LaIr2GaGe (P4/nmm)

The starting structure is a guess, made by putting other elements into another crystal's structure, and relaxing or resizing it with learned potentials.

Method
r2SCAN: meta-GGA DFT (our DFT code), gave the structure
HSE06: hybrid DFT (our DFT code), at the r2SCAN geometry
PBEsol: plane-wave DFT (our DFT code), relaxed for itself
PET-OMat-S: machine-learned potential, relaxed for itself

Computing times, on virtual CPUs of a shared AMD EPYC server
Method | k-points | One run
r2SCAN (our DFT code) | 8×8×3 | 51 s on 1 CPU
r2SCAN (VASP) | 8×8×3 | not given
PBEsol (our DFT code) | 8×8×3 | 35 s on 1 CPU
r2SCAN+D3(BJ) (our DFT code) | 8×8×3 | 2.3 min on 2 CPUs
MS-PBEl (VASP) | 8×8×3 | not given
HSE06 (our DFT code) | 8×8×3 | 42 s on 8 CPUs
HISS (our DFT code) | 8×8×3 | 45 s on 8 CPUs
PET-OMat-S | n/a | under 1 s on 1 CPU
One run is the wall time to compute the 10-atom cell from scratch, at fixed geometry with those k-points, plus any analysis of its bands, orbitals and charges, which differs between methods.

HSE06 tends to make a metal's bands too wide and its moments too large, so a GGA is often nearer to measurement. The density of states is a broadened average over interpolated bands, and can be 20% or more from the value at the Fermi level itself.

Structure
The crystal is tetragonal, P4/nmm (No. 129, origin choice 1), with a = 4.224 Å, c = 10.499 Å. Its sites are Ga 2b (0, 0, 1/2); Ge 2c (0, 1/2, 0.1263); La 2c (1/2, 0, 0.2522); Ir 2a (0, 0, 0), 2c (0, 1/2, 0.3638).

Properties
Property | r2SCAN | HSE06 | PBEsol | PET-OMat-S
Formation energy (eV/atom) | −0.868 | n/a | −0.780 | −0.791
Volume per atom (Å³) | 18.74 | n/a | 18.37 | 19.08
Bulk modulus (GPa) | n/a | n/a | 159 | 140
Density of states at E_F (states/eV per atom) | 0.58 | 0.48 | 0.62 | n/a
Shear modulus (GPa) | n/a | n/a | 45 | 41
Debye temperature from elasticity (K) | n/a | n/a | 246 | 236
Highest phonon at Γ (cm⁻¹) | n/a | n/a | 270 | 262

It has no band gap in r2SCAN. It has none in HSE06 or HISS either.

Stability
At 0 K, PBEsol finds no imaginary vibration at the zone centre.